Relaxed crystal structures

TlPH4I4 (I41/a), relaxed in HSE06+D3:
{"group": "I4_1/a", "origin": 2, "cell": {"a": 7.4, "c": 20.404}, "sites": [["Tl", "4a", 0, 0.25, 0.125], ["P", "4b", 0, 0.25, 0.625], ["H", "16f", 0.0878, 0.1247, 0.6651], ["I", "16f", 0.1691, 0.5027, 0.2052]]}

PI3 (P63), relaxed in HSE06+D3:
{"group": "P6_3", "cell": {"a": 6.943, "c": 7.139}, "sites": [["P", "2b", "1/3", "2/3", 0.403], ["I", "6c", 0.3139, 0.3378, 0.2557]]}

TlI (Pm-3m), relaxed in HSE06+D3:
{"group": "Pm-3m", "cell": {"a": 4.139}, "sites": [["Tl", "1b", 0.5, 0.5, 0.5], ["I", "1a", 0, 0, 0]]}

PI3 (R3m), relaxed in HSE06+D3:
{"group": "R3m", "cell": {"a": 11.158, "c": 4.167}, "sites": [["P", "3a", 0, 0, 0], ["I", "9b", 0.1132, 0.8868, 0.7328]]}

PI3 (P213), relaxed in HSE06+D3:
{"group": "P2_13", "cell": {"a": 8.548}, "sites": [["P", "4a", 0.1482, 0.1482, 0.1482], ["I", "12b", 0.3807, 0.025, 0.2642]]}

PI5 (P63/mmc), relaxed in HSE06+D3:
{"group": "P6_3/mmc", "cell": {"a": 7.843, "c": 8.2}, "sites": [["P", "2c", "1/3", "2/3", 0.25], ["I", "6h", 0.1475, 0.295, 0.25], ["I", "4f", "1/3", "2/3", 0.5703]]}

HI (Cmc21), relaxed in HSE06+D3:
{"group": "Cmc2_1", "cell": {"a": 6.516, "b": 5.809, "c": 5.938}, "sites": [["I", "4a", 0, 0.2687, 0.25], ["H", "4a", 0, 0.0649, 0.4387]]}
